Relaxed point defects in Sr3TaAs3O (Pnma)

Each is one defect in a periodic cell, named by the atoms that it adds and removes. Nearby atoms may have rearranged, and its site needn't be the most stable one. Unless it was free, the lattice is the bulk crystal's, which may come from another functional.

One O vacancy (As24O7Sr24Ta8, charge +2), loosely relaxed in r2SCAN+rVV10:
63
Lattice="6.3919 -10.6808 0 -6.3919 -10.6808 0 0 0 -12.9392" pbc="T T T"
Ta -4.219 -13.353 -12.316
Ta 2.173 -13.351 -12.316
O -2.347 -13.356 -12.235
O 4.045 -13.35 -12.235
As 1.507 -15.536 -11.384
As -4.885 -11.168 -11.382
Sr -1.633 -15.555 -11.268
Sr -1.631 -11.166 -11.266
As 1.497 -11.205 -11.34
Sr 4.758 -11.151 -11.267
Sr 1.491 -8.012 -11.269
Sr -1.63 -4.86 -11.266
As 1.499 -4.819 -11.34
Sr 1.434 -18.692 -11.181
As -1.705 -8.013 -11.177
As 4.705 -8.014 -11.169
As 1.533 -18.691 -8.201
As 1.516 -8.01 -8.223
As -1.677 -15.507 -8.075
Sr 1.575 -15.542 -8.14
Sr -4.816 -11.161 -8.139
As -1.684 -11.195 -8.072
As 4.715 -11.196 -8.074
Sr 1.579 -11.149 -8.131
Sr -1.702 -8.011 -8.11
Sr 4.674 -8.011 -8.114
Sr 1.579 -4.872 -8.132
As -1.684 -4.827 -8.072
O 0.857 -13.349 -7.18
O 0.857 -2.672 -7.179
Ta -1.017 -13.352 -7.101
Ta -1.017 -2.67 -7.1
O -0.852 -18.692 -5.752
Ta 1.019 -18.691 -5.818
O -0.854 -8.011 -5.764
Ta 1.02 -8.011 -5.837
As 1.681 -16.53 -4.854
As -4.713 -10.171 -4.853
As 1.678 -10.163 -4.858
As 1.679 -5.859 -4.859
Sr -1.583 -16.489 -4.811
Sr -4.673 -13.367 -4.822
Sr 1.719 -13.334 -4.823
Sr -1.576 -10.212 -4.825
Sr 4.809 -10.214 -4.811
Sr -1.575 -5.811 -4.825
As -1.515 -13.348 -4.717
As -1.515 -2.675 -4.716
As -4.701 -13.385 -1.767
As 1.691 -13.318 -1.767
Sr 1.604 -16.393 -1.695
Sr -1.476 -13.373 -1.663
Sr -4.788 -10.314 -1.694
Sr 1.619 -10.195 -1.666
Sr 1.619 -5.828 -1.666
Sr -1.475 -2.651 -1.662
As -1.503 -16.544 -1.594
As -1.54 -10.161 -1.606
As 4.889 -10.162 -1.594
As -1.541 -5.86 -1.607
O 2.347 -8.012 -0.698
Ta -1.961 -8.01 -0.607
Ta 4.22 -8.013 -0.617

One As vacancy (As23O8Sr24Ta8, charge +3), loosely relaxed in r2SCAN+rVV10:
63
Lattice="6.3919 -10.6808 0 -6.3919 -10.6808 0 0 0 -12.9392" pbc="T T T"
Ta -4.222 -13.367 -12.322
O -2.349 -13.361 -12.259
O 3.967 -13.401 -12.151
Ta 2.131 -13.314 -12.226
Sr 1.471 -18.868 -11.28
Sr -1.7 -15.57 -11.308
As -4.891 -11.24 -11.313
As 1.51 -11.191 -11.343
Sr -1.66 -11.144 -11.294
Sr 1.488 -7.993 -11.267
Sr -1.428 -4.899 -11.332
As 1.586 -4.862 -11.334
Sr 4.79 -11.151 -11.244
As -1.721 -7.99 -11.172
As 4.731 -8.006 -11.177
As 1.528 -18.665 -8.254
As -1.591 -15.483 -8.168
As 1.537 -7.995 -8.225
As -1.702 -4.773 -8.198
Sr -4.781 -11.151 -8.106
As -1.627 -11.173 -8.107
As 4.747 -11.156 -8.057
Sr 1.628 -11.121 -8.064
Sr -1.698 -7.992 -8.128
Sr 4.692 -7.989 -8.134
Sr 1.619 -4.85 -8.115
Sr 1.611 -15.562 -7.94
O 0.844 -2.667 -7.172
Ta -0.984 -13.325 -7.131
O 0.892 -13.328 -7.138
Ta -1.029 -2.647 -7.121
Ta 1.026 -18.688 -5.861
O -0.842 -18.68 -5.772
O -0.84 -7.993 -5.766
Ta 1.032 -8 -5.836
As 1.692 -16.505 -4.919
As 1.689 -10.155 -4.851
As -4.7 -10.143 -4.868
As 1.683 -5.835 -4.873
Sr -1.583 -16.481 -4.831
Sr -4.717 -13.338 -4.801
As -1.548 -13.349 -4.76
Sr 1.676 -13.305 -4.755
Sr -1.57 -10.199 -4.818
Sr 4.826 -10.199 -4.802
Sr -1.556 -5.8 -4.805
As -1.564 -2.671 -4.735
Sr 1.619 -16.636 -1.868
As -4.771 -13.372 -1.75
Sr -1.575 -13.334 -1.718
Sr -4.78 -10.246 -1.675
Sr 1.615 -10.188 -1.678
Sr 1.608 -5.826 -1.677
Sr -1.527 -2.673 -1.676
As -1.473 -16.519 -1.584
As 1.59 -13.449 -1.604
As -1.513 -10.16 -1.589
As 4.866 -10.186 -1.581
As -1.559 -5.839 -1.577
O -4.082 -8.026 -0.696
O 2.36 -8.013 -0.701
Ta -2.2 -8.01 -0.619
Ta 4.233 -8.016 -0.624

One As vacancy (As23O8Sr24Ta8, charge -1), loosely relaxed in r2SCAN+rVV10:
63
Lattice="6.3919 -10.6808 0 -6.3919 -10.6808 0 0 0 -12.9392" pbc="T T T"
Ta -4.194 -13.356 -12.309
Ta 2.143 -13.341 -12.252
O 3.996 -13.409 -12.152
O -2.319 -13.347 -12.239
Sr 1.464 -18.759 -11.291
Sr -1.512 -15.541 -11.337
As -4.891 -11.208 -11.337
As 1.526 -11.168 -11.333
Sr -1.597 -11.149 -11.268
Sr 4.743 -11.139 -11.275
Sr 1.488 -8.019 -11.255
Sr -1.566 -4.901 -11.26
As 1.557 -4.839 -11.344
As -1.722 -7.999 -11.163
As 4.731 -7.982 -11.186
As 1.499 -18.667 -8.26
As 1.497 -8.006 -8.224
Sr 4.674 -7.991 -8.162
As -1.658 -15.508 -8.106
Sr 1.579 -15.513 -8.14
As -1.684 -11.16 -8.055
As 4.729 -11.173 -8.059
Sr -4.803 -11.13 -8.116
Sr 1.578 -11.135 -8.098
Sr -1.71 -8.017 -8.12
Sr 1.601 -4.88 -8.121
As -1.676 -4.815 -8.09
O 0.866 -13.341 -7.16
O 0.871 -2.665 -7.177
Ta -1.009 -13.345 -7.117
Ta -1.008 -2.658 -7.106
Ta 1.006 -18.681 -5.86
O -0.869 -18.679 -5.779
O -0.854 -7.999 -5.752
Ta 1.023 -8.005 -5.827
As 1.698 -16.5 -4.952
As 1.684 -10.183 -4.883
As -4.709 -10.147 -4.869
Sr -1.571 -16.462 -4.831
Sr -4.673 -13.346 -4.802
Sr 1.683 -13.345 -4.764
Sr -1.565 -10.232 -4.823
Sr 4.803 -10.21 -4.825
Sr -1.56 -5.793 -4.821
As 1.69 -5.84 -4.849
As -1.518 -13.343 -4.72
As -1.514 -2.667 -4.715
Sr 1.61 -16.53 -1.778
As -4.728 -13.361 -1.751
Sr -1.484 -13.363 -1.696
As 1.631 -13.435 -1.714
Sr -4.771 -10.234 -1.672
Sr 1.621 -5.815 -1.652
As -1.497 -16.535 -1.561
Sr 1.62 -10.261 -1.639
As -1.517 -10.158 -1.579
As 4.887 -10.186 -1.605
As -1.532 -5.847 -1.595
Sr -1.537 -2.674 -1.642
O -4.079 -8.01 -0.709
O 2.325 -8.033 -0.714
Ta -2.197 -8.001 -0.619
Ta 4.198 -8.027 -0.642

One As vacancy (As23O8Sr24Ta8, charge +2, atomic moments summing to 0.4 μB), relaxed in r2SCAN+rVV10:
63
Lattice="6.3919 -10.6808 0 -6.3919 -10.6808 0 0 0 -12.9392" pbc="T T T"
Ta -4.214 -13.372 -12.318
O -2.339 -13.359 -12.261
Ta 2.146 -13.306 -12.254
O 3.986 -13.427 -12.146
Sr 1.475 -18.885 -11.281
Sr -1.645 -15.559 -11.319
As -4.892 -11.25 -11.31
As 1.516 -11.191 -11.318
Sr -1.648 -11.145 -11.288
Sr 1.491 -7.999 -11.26
Sr -1.419 -4.897 -11.295
As 1.605 -4.865 -11.333
Sr 4.786 -11.16 -11.242
As -1.726 -7.986 -11.17
As 4.741 -8.003 -11.183
As 1.525 -18.662 -8.262
As -1.604 -15.483 -8.155
As 1.53 -7.99 -8.218
As -1.686 -4.789 -8.16
As -1.642 -11.168 -8.096
As 4.736 -11.162 -8.066
Sr -4.789 -11.143 -8.1
Sr 1.611 -11.11 -8.058
Sr -1.698 -7.992 -8.127
Sr 4.687 -7.99 -8.142
Sr 1.616 -4.85 -8.112
Sr 1.612 -15.543 -7.978
O 0.847 -2.661 -7.168
Ta -0.998 -13.324 -7.127
O 0.88 -13.324 -7.146
Ta -1.027 -2.649 -7.118
Ta 1.021 -18.676 -5.866
O -0.85 -18.671 -5.777
O -0.844 -7.99 -5.761
Ta 1.029 -7.995 -5.83
As 1.692 -16.499 -4.933
As -4.708 -10.133 -4.867
As 1.68 -5.827 -4.872
Sr -1.589 -16.471 -4.835
Sr -4.712 -13.333 -4.798
As -1.547 -13.339 -4.751
Sr 1.677 -13.307 -4.767
Sr -1.575 -10.195 -4.814
As 1.681 -10.151 -4.84
Sr 4.818 -10.195 -4.812
Sr -1.559 -5.788 -4.822
As -1.555 -2.66 -4.727
Sr 1.609 -16.631 -1.878
As -4.766 -13.374 -1.749
Sr -1.566 -13.341 -1.717
Sr -4.78 -10.25 -1.671
Sr 1.607 -10.203 -1.67
Sr 1.614 -5.832 -1.678
Sr -1.524 -2.688 -1.672
As -1.487 -16.537 -1.597
As 1.587 -13.457 -1.641
As -1.52 -10.16 -1.587
As 4.863 -10.198 -1.579
As -1.557 -5.845 -1.58
O -4.086 -8.023 -0.699
O 2.353 -8.023 -0.697
Ta -2.204 -8.012 -0.621
Ta 4.228 -8.021 -0.633

One Ta vacancy (As24O8Sr24Ta7, charge -5), relaxed in r2SCAN+rVV10:
63
Lattice="6.3919 -10.6808 0 -6.3919 -10.6808 0 0 0 -12.9392" pbc="T T T"
Ta -4.179 -13.379 -12.321
O -2.294 -13.365 -12.257
Ta 2.212 -13.323 -12.322
O 4.096 -13.338 -12.257
As 1.531 -15.463 -11.354
As -4.862 -11.238 -11.354
Sr 1.488 -18.69 -11.264
Sr -1.577 -15.573 -11.292
As 1.526 -11.171 -11.334
Sr -1.625 -11.148 -11.282
Sr 4.812 -11.129 -11.292
Sr -1.625 -4.873 -11.282
As 1.528 -4.851 -11.335
As -1.654 -8.011 -11.203
Sr 1.488 -8.011 -11.239
As 4.667 -8.01 -11.163
As 1.584 -18.69 -8.343
As -1.676 -15.468 -8.152
As 4.716 -11.232 -8.152
As 1.508 -8.01 -8.228
As -1.637 -11.193 -8.119
Sr 1.602 -11.128 -8.104
Sr -1.789 -8.009 -8.132
Sr 1.601 -4.891 -8.104
As -1.638 -4.826 -8.119
Sr -1.532 -18.691 -8.007
Sr 1.592 -15.75 -7.879
Sr -4.8 -10.95 -7.876
O 0.893 -13.333 -7.21
O 0.893 -2.686 -7.211
Ta -0.979 -13.352 -7.136
Ta -0.979 -2.667 -7.136
O -0.853 -8.01 -5.761
Ta 1.029 -8.01 -5.819
O 4.684 -8.01 -5.759
Sr -1.432 -16.636 -4.855
Sr 4.959 -10.064 -4.855
As 1.682 -16.341 -4.763
As -1.523 -13.36 -4.771
Sr 1.713 -13.352 -4.822
Sr -4.679 -13.347 -4.822
As -4.712 -10.357 -4.76
Sr -1.695 -10.22 -4.844
As 1.625 -10.18 -4.823
Sr -1.694 -5.8 -4.845
As 1.625 -5.839 -4.825
As -1.522 -2.66 -4.771
Sr 1.642 -16.476 -1.762
As -4.704 -13.396 -1.753
As 1.688 -13.307 -1.753
Sr -4.75 -10.225 -1.761
Sr -1.483 -13.371 -1.735
Sr 1.627 -10.208 -1.676
Sr 1.627 -5.815 -1.677
Sr -1.484 -2.651 -1.734
As -1.517 -16.534 -1.552
As -1.485 -10.182 -1.581
As 4.875 -10.169 -1.551
As -1.485 -5.84 -1.58
O -4.033 -8.01 -0.728
O 2.309 -8.011 -0.704
Ta -2.162 -8.011 -0.642
Ta 4.191 -8.011 -0.605

One Ta vacancy (As24O8Sr24Ta7, charge -4, atomic moments summing to 0.5 μB), relaxed in r2SCAN+rVV10:
63
Lattice="6.3919 -10.6808 0 -6.3919 -10.6808 0 0 0 -12.9392" pbc="T T T"
Ta -4.183 -13.365 -12.322
O -2.3 -13.358 -12.257
Ta 2.208 -13.336 -12.321
O 4.091 -13.344 -12.256
Sr -1.581 -15.57 -11.299
As 1.536 -15.473 -11.343
As -4.857 -11.23 -11.343
As 1.53 -11.182 -11.341
Sr -1.617 -11.148 -11.282
Sr 4.811 -11.132 -11.3
Sr -1.617 -4.873 -11.281
As 1.531 -4.839 -11.342
Sr 1.502 -18.692 -11.217
As -1.644 -8.011 -11.189
Sr 1.502 -8.01 -11.243
As 4.691 -8.01 -11.173
As 1.589 -18.694 -8.267
As -1.676 -15.465 -8.155
As 4.716 -11.236 -8.155
As 1.521 -8.009 -8.223
As -1.638 -11.196 -8.114
Sr 1.602 -11.139 -8.109
Sr -1.766 -8.01 -8.124
Sr 1.603 -4.88 -8.109
As -1.639 -4.824 -8.113
Sr -1.544 -18.691 -8.013
Sr 1.589 -15.72 -7.951
Sr -4.803 -10.984 -7.957
O 0.89 -13.345 -7.201
O 0.889 -2.675 -7.202
Ta -0.985 -13.353 -7.134
Ta -0.985 -2.667 -7.134
O -0.817 -8.009 -5.764
Ta 1.064 -8.009 -5.818
O 4.628 -8.009 -5.765
Sr -1.488 -16.64 -4.861
Sr 4.9 -10.06 -4.861
As 1.673 -16.409 -4.793
As -1.526 -13.363 -4.761
Sr 1.709 -13.373 -4.82
Sr -4.683 -13.327 -4.821
As -4.719 -10.286 -4.8
Sr -1.647 -10.213 -4.843
As 1.626 -10.198 -4.829
Sr -1.651 -5.806 -4.843
As 1.627 -5.82 -4.83
As -1.527 -2.656 -4.761
As -4.709 -13.37 -1.758
As 1.683 -13.33 -1.757
Sr 1.632 -16.493 -1.728
Sr -1.485 -13.367 -1.726
Sr -4.761 -10.206 -1.726
Sr 1.627 -10.21 -1.676
Sr 1.627 -5.811 -1.678
Sr -1.487 -2.654 -1.726
As -1.518 -16.53 -1.562
As -1.494 -10.175 -1.583
As 4.874 -10.172 -1.563
As -1.493 -5.846 -1.581
O -4.036 -8.009 -0.7
O 2.318 -8.01 -0.705
Ta -2.162 -8.011 -0.625
Ta 4.201 -8.011 -0.613

One interstitial As atom (As25O8Sr24Ta8, charge +1), loosely relaxed in r2SCAN+rVV10:
65
Lattice="6.3919 -10.6808 0 -6.3919 -10.6808 0 0 0 -12.9392" pbc="T T T"
Ta -4.146 -13.352 -12.382
O -2.289 -13.352 -12.293
Ta 2.089 -13.351 -12.346
O 3.949 -13.351 -12.339
Sr -1.559 -15.552 -11.262
As 1.505 -15.52 -11.346
Sr -1.56 -11.15 -11.261
As 1.505 -11.185 -11.342
Sr 4.701 -11.184 -11.338
Sr -1.69 -4.838 -11.34
Sr 1.44 -18.659 -11.249
As -4.855 -11.274 -11.23
As -1.73 -8.011 -11.184
Sr 1.44 -8.044 -11.249
As 4.661 -8.009 -11.184
As 1.537 -4.746 -11.23
As 0.351 -2.67 -10.129
As 1.557 -18.706 -8.217
As 1.557 -7.985 -8.217
Sr 1.631 -15.552 -8.122
As -1.618 -15.513 -8.096
As -1.616 -11.179 -8.094
As 4.785 -11.184 -8.089
Sr 1.632 -11.14 -8.12
Sr -1.674 -7.999 -8.144
Sr 4.718 -8.013 -8.144
As -1.606 -4.827 -8.089
Sr -4.725 -11.175 -7.993
Sr 1.667 -4.835 -7.992
O 0.893 -13.346 -7.186
Ta -0.983 -13.347 -7.133
Ta -0.964 -2.665 -7.081
O 0.901 -2.662 -6.958
O -0.838 -18.687 -5.767
Ta 1.035 -18.687 -5.834
O -0.839 -8.004 -5.767
Ta 1.035 -8.004 -5.834
As 1.686 -16.527 -4.869
As 1.684 -10.163 -4.865
Sr -1.565 -16.484 -4.822
As -1.529 -13.347 -4.759
Sr 1.695 -13.346 -4.815
As -4.702 -10.16 -4.841
Sr -1.566 -10.208 -4.82
Sr 4.811 -10.204 -4.821
As 1.69 -5.85 -4.843
Sr -1.581 -5.807 -4.823
Sr -4.684 -13.346 -4.722
As -1.569 -2.666 -4.727
As 1.59 -13.352 -1.786
Sr 1.569 -16.495 -1.672
As -4.791 -13.353 -1.739
Sr -1.501 -13.35 -1.741
Sr -4.831 -10.173 -1.717
Sr 1.568 -10.208 -1.668
Sr 1.56 -5.85 -1.721
Sr -1.593 -2.671 -1.719
As -1.583 -16.519 -1.584
As -1.583 -10.184 -1.583
As 4.837 -10.16 -1.605
As -1.555 -5.865 -1.609
O -4.112 -8.022 -0.687
O 2.279 -8 -0.687
Ta -2.231 -8.018 -0.627
Ta 4.161 -8.004 -0.627

One interstitial As atom (As25O8Sr24Ta8, charge +3), loosely relaxed in r2SCAN+rVV10:
65
Lattice="6.3919 -10.6808 0 -6.3919 -10.6808 0 0 0 -12.9392" pbc="T T T"
Ta 2.224 -13.483 -12.429
Ta -4.169 -13.456 -12.275
O 4.099 -13.479 -12.284
O -2.297 -13.452 -12.22
As 1.596 -15.662 -11.494
Sr -1.538 -15.676 -11.354
Sr -1.493 -5.018 -11.415
Sr 1.478 -18.794 -11.334
As -4.84 -11.289 -11.298
Sr 4.803 -11.259 -11.325
Sr -1.599 -11.243 -11.283
Sr 1.494 -8.123 -11.271
As 1.621 -4.948 -11.297
As 1.54 -11.465 -11.179
As -1.682 -8.122 -11.186
As 4.714 -8.124 -11.154
Sr 2.28 -14 -8.988
As 1.386 -18.632 -8.199
Sr -4.907 -11.198 -8.167
As 1.443 -7.872 -8.22
As -1.379 -15.666 -8.051
As 4.534 -11.358 -8.096
Sr 4.535 -8.162 -8.115
Sr -1.74 -7.974 -8.144
As -1.621 -4.854 -8.094
Sr 1.642 -4.834 -8.132
As -1.814 -11.244 -8.029
Sr 1.405 -10.841 -8.014
As 1.002 -16.348 -7.447
O 0.874 -13.129 -7.172
O 0.9 -2.656 -7.158
Ta -0.974 -13.324 -7.084
Ta -0.979 -2.726 -7.064
Ta 0.878 -18.815 -5.78
O -0.905 -7.994 -5.758
Ta 0.97 -7.954 -5.819
O -0.984 -18.807 -5.718
As 1.564 -16.552 -5.003
As 1.634 -5.806 -4.871
Sr -1.694 -16.567 -4.755
Sr -4.664 -13.378 -4.758
Sr 1.765 -13.278 -4.849
As -4.736 -10.192 -4.847
As 1.647 -10.099 -4.841
Sr -1.579 -5.799 -4.823
As -1.468 -13.405 -4.729
Sr 4.737 -10.303 -4.713
Sr -1.577 -10.205 -4.747
As -1.495 -2.72 -4.694
As 1.704 -13.434 -1.85
Sr 1.627 -16.583 -1.653
As -4.679 -13.464 -1.72
Sr -1.462 -13.453 -1.659
As -1.52 -5.986 -1.67
Sr 1.63 -5.917 -1.655
Sr -1.43 -2.776 -1.688
As -1.491 -16.656 -1.619
Sr -4.776 -10.343 -1.594
As -1.519 -10.294 -1.584
Sr 1.613 -10.299 -1.641
As 4.874 -10.283 -1.56
O -4.049 -8.116 -0.726
O 2.351 -8.119 -0.685
Ta -2.174 -8.127 -0.644
Ta 4.225 -8.119 -0.613

One interstitial As atom (As25O8Sr24Ta8, charge -1), relaxed in r2SCAN+rVV10:
65
Lattice="6.3919 -10.6808 0 -6.3919 -10.6808 0 0 0 -12.9392" pbc="T T T"
Ta 2.142 -13.299 -12.317
O 4.005 -13.324 -12.316
Ta -4.26 -13.152 -12.218
O -2.368 -13.267 -12.133
As -4.686 -10.804 -11.52
As 1.611 -4.999 -11.375
Sr 1.508 -18.544 -11.262
As 1.488 -15.423 -11.284
Sr 4.932 -11.212 -11.329
Sr -1.569 -11.056 -11.32
As 1.562 -11.143 -11.327
Sr -1.628 -4.831 -11.283
Sr -1.637 -15.493 -11.247
Sr 1.513 -8.042 -11.236
As 4.735 -8.01 -11.204
As -1.644 -7.942 -11.208
As 0.616 -3.02 -10.3
As 1.535 -18.743 -8.214
Sr -4.795 -11.269 -8.243
As 1.54 -8.054 -8.195
Sr 4.704 -8.059 -8.165
Sr -1.697 -8.04 -8.156
Sr 1.58 -15.599 -8.081
As -1.659 -11.235 -8.102
Sr 1.6 -11.196 -8.129
As 4.729 -11.24 -8.097
Sr 1.592 -4.913 -8.066
As -1.668 -15.554 -8.046
As -1.719 -4.928 -7.963
O 0.849 -13.387 -7.152
Ta -1.029 -13.385 -7.093
Ta -1.016 -2.728 -7.095
O 0.85 -2.719 -7.016
O -0.874 -18.728 -5.779
Ta 1.004 -18.731 -5.836
O -0.869 -8.054 -5.766
Ta 1.007 -8.046 -5.818
Sr 4.795 -10.253 -4.854
As -4.728 -10.208 -4.881
As 1.663 -10.213 -4.876
As 1.641 -16.574 -4.835
Sr -1.603 -16.529 -4.794
Sr 1.665 -13.383 -4.783
Sr -1.602 -10.25 -4.836
As 1.657 -5.905 -4.799
Sr -1.61 -5.847 -4.812
Sr -4.739 -13.374 -4.713
As -1.561 -13.38 -4.707
As -1.587 -2.694 -4.724
As 1.583 -13.302 -1.755
As -4.818 -13.292 -1.674
Sr 1.601 -10.167 -1.674
Sr -4.79 -10.128 -1.677
As -1.523 -10.098 -1.652
As 4.85 -10.117 -1.658
Sr -1.56 -2.631 -1.712
As -1.556 -16.475 -1.575
Sr 1.583 -16.426 -1.647
Sr -1.579 -13.303 -1.63
As -1.553 -5.793 -1.624
Sr 1.569 -5.752 -1.597
O 2.32 -7.982 -0.689
O -4.061 -7.914 -0.726
Ta -2.19 -7.95 -0.648
Ta 4.197 -7.977 -0.635

One interstitial As atom (As25O8Sr24Ta8, charge -3), relaxed in r2SCAN+rVV10:
65
Lattice="6.3919 -10.6808 0 -6.3919 -10.6808 0 0 0 -12.9392" pbc="T T T"
O 4.021 -13.35 -12.382
Ta 2.164 -13.35 -12.349
O -2.461 -13.348 -12.057
Ta -4.363 -13.349 -12.041
As -4.714 -10.887 -11.44
As 1.679 -5.129 -11.441
Sr -1.632 -15.579 -11.291
As 1.518 -15.478 -11.324
As 1.518 -11.222 -11.323
Sr -1.632 -11.118 -11.291
Sr 1.539 -18.612 -11.231
Sr 4.893 -11.213 -11.25
Sr 1.538 -8.086 -11.232
As -1.622 -7.971 -11.215
As 4.769 -8.046 -11.214
Sr -1.498 -4.805 -11.249
As 0.334 -2.668 -9.986
As 1.552 -18.664 -8.177
Sr -4.756 -11.121 -8.176
Sr -1.674 -7.993 -8.163
As 1.552 -8.032 -8.177
Sr 4.718 -8.024 -8.162
Sr 1.635 -4.895 -8.177
As -1.639 -15.506 -8.07
Sr 1.607 -15.549 -8.105
As -1.638 -11.192 -8.068
Sr 1.609 -11.149 -8.105
As 4.649 -11.035 -8.016
As -1.745 -4.981 -8.016
Ta -0.759 -2.668 -7.633
Ta -1.021 -13.35 -7.073
O 0.857 -13.349 -7.143
O 1.025 -2.667 -7.008
O -0.875 -18.675 -5.76
Ta 1 -18.681 -5.803
O -0.875 -8.022 -5.761
Ta 1 -8.014 -5.803
As -1.54 -2.669 -4.974
Sr 4.789 -10.286 -4.925
Sr -1.603 -5.73 -4.925
Sr -1.606 -16.488 -4.801
As 1.634 -16.523 -4.823
Sr 1.73 -13.348 -4.806
Sr -1.607 -10.208 -4.8
As 1.633 -10.172 -4.823
As -4.726 -10.141 -4.812
As 1.665 -5.872 -4.813
As -1.568 -13.348 -4.689
Sr 1.554 -2.666 -4.698
Sr 4.79 -13.35 -1.865
As 1.537 -13.348 -1.776
Sr 1.589 -16.473 -1.653
Sr 1.589 -10.225 -1.653
As 4.839 -10.165 -1.66
As -1.553 -5.854 -1.661
As -1.542 -16.53 -1.605
Sr -1.663 -13.348 -1.584
Sr -4.813 -10.212 -1.582
As -1.541 -10.169 -1.605
Sr 1.578 -5.806 -1.583
As 1.52 -2.668 -1.546
O 2.325 -8.056 -0.708
O -4.066 -7.961 -0.707
Ta -2.192 -7.99 -0.644
Ta 4.199 -8.028 -0.644

One interstitial As atom (As25O8Sr24Ta8, charge +2, atomic moments summing to 0.5 μB), loosely relaxed in r2SCAN+rVV10:
65
Lattice="6.3919 -10.6808 0 -6.3919 -10.6808 0 0 0 -12.9392" pbc="T T T"
Ta -4.106 -13.35 -12.42
O -2.259 -13.351 -12.291
Ta 2.119 -13.35 -12.332
O 3.983 -13.351 -12.286
Sr 1.423 -18.628 -11.256
Sr -1.532 -15.548 -11.262
As 1.505 -15.513 -11.34
Sr -1.532 -11.152 -11.261
As 1.505 -11.189 -11.338
Sr 4.635 -11.116 -11.319
Sr 1.423 -8.072 -11.256
Sr -1.756 -4.904 -11.32
As -4.912 -11.314 -11.235
As -1.754 -8.038 -11.17
As 4.639 -7.982 -11.17
As 1.48 -4.703 -11.234
As 0.415 -2.668 -10.188
As 1.541 -18.691 -8.22
As 1.542 -8.005 -8.22
As -1.634 -15.515 -8.103
Sr 1.624 -15.548 -8.113
As -1.633 -11.179 -8.102
As 4.786 -11.183 -8.098
Sr 1.625 -11.147 -8.112
Sr -1.688 -8.004 -8.129
Sr 4.704 -8.01 -8.13
As -1.607 -4.829 -8.099
Sr -4.732 -11.117 -7.931
Sr 1.659 -4.897 -7.932
O 0.879 -13.347 -7.185
Ta -0.996 -13.347 -7.137
Ta -0.976 -2.666 -7.094
O 0.902 -2.666 -7.039
O -0.844 -18.683 -5.76
Ta 1.028 -18.678 -5.833
O -0.843 -8.012 -5.76
Ta 1.029 -8.017 -5.833
As 1.684 -16.524 -4.865
As -4.702 -10.158 -4.854
As 1.684 -10.17 -4.863
As 1.69 -5.854 -4.858
Sr -1.562 -16.479 -4.815
Sr -4.685 -13.346 -4.763
As -1.535 -13.346 -4.762
Sr 1.697 -13.348 -4.817
Sr -1.563 -10.214 -4.813
Sr 4.808 -10.201 -4.816
Sr -1.585 -5.813 -4.818
As -1.545 -2.666 -4.731
As -4.758 -13.351 -1.76
Sr -1.46 -13.35 -1.754
As 1.634 -13.351 -1.773
Sr -4.817 -10.154 -1.764
Sr 1.575 -5.866 -1.768
Sr 1.576 -16.494 -1.675
Sr 1.577 -10.207 -1.673
Sr -1.57 -2.669 -1.7
As -1.581 -16.513 -1.577
As -1.58 -10.189 -1.575
As 4.857 -10.155 -1.579
As -1.537 -5.865 -1.58
O -4.11 -8.024 -0.687
O 2.282 -7.995 -0.688
Ta -2.23 -8.026 -0.621
Ta 4.162 -7.994 -0.622

One interstitial Sr atom (As24O8Sr25Ta8, charge +1, atomic moments summing to 0.5 μB), relaxed in r2SCAN+rVV10:
65
Lattice="6.3919 -10.6808 0 -6.3919 -10.6808 0 0 0 -12.9392" pbc="T T T"
Ta -4.206 -13.349 -12.4
O -2.335 -13.349 -12.239
Ta 2.241 -13.348 -12.223
O 4.143 -13.348 -12.003
Sr 4.589 -10.789 -11.467
Sr -1.802 -5.227 -11.467
Sr 1.433 -18.725 -11.295
As 1.478 -15.511 -11.341
As -4.984 -11.227 -11.333
As 1.476 -11.185 -11.341
Sr 1.433 -7.972 -11.295
As 1.41 -4.791 -11.332
Sr -1.644 -15.486 -11.233
Sr -1.646 -11.211 -11.235
As -1.735 -8.169 -11.198
As 4.657 -7.847 -11.199
Sr -0.483 -2.668 -10.139
As 1.537 -18.664 -8.238
As 1.538 -8.034 -8.238
As -1.647 -15.5 -8.052
Sr 1.613 -15.541 -8.115
As -1.646 -11.197 -8.052
Sr 1.613 -11.157 -8.115
As 4.767 -11.21 -8.109
Sr -1.688 -8.023 -8.134
Sr 4.704 -7.993 -8.135
As -1.626 -4.804 -8.109
Sr -4.752 -11.072 -8.037
Sr 1.64 -4.945 -8.037
O 0.902 -13.349 -7.158
O 0.874 -2.668 -7.207
Ta -0.972 -13.349 -7.077
Ta -1.004 -2.667 -6.99
O -0.837 -18.682 -5.768
Ta 1.038 -18.674 -5.845
O -0.837 -8.016 -5.768
Ta 1.038 -8.024 -5.845
As 1.702 -16.525 -4.865
As -4.693 -10.157 -4.881
As 1.703 -10.173 -4.864
As 1.7 -5.861 -4.883
Sr -1.555 -16.481 -4.813
Sr -4.61 -13.349 -4.833
Sr 1.764 -13.348 -4.764
Sr -1.556 -10.217 -4.813
Sr 4.831 -10.2 -4.809
Sr -1.561 -5.817 -4.81
As -1.455 -13.349 -4.691
As -1.473 -2.668 -4.605
As -4.662 -13.349 -1.837
Sr 1.618 -16.5 -1.671
Sr -1.406 -13.348 -1.651
As 1.805 -13.348 -1.679
Sr -4.788 -10.237 -1.697
Sr 1.619 -10.196 -1.671
Sr 1.602 -5.78 -1.699
As -1.528 -16.471 -1.622
As -1.525 -10.226 -1.622
As 4.874 -10.088 -1.616
As -1.52 -5.929 -1.617
Sr -1.406 -2.669 -1.566
O -4.083 -8.056 -0.735
Ta -2.207 -8.094 -0.662
O 2.309 -7.959 -0.736
Ta 4.184 -7.922 -0.663
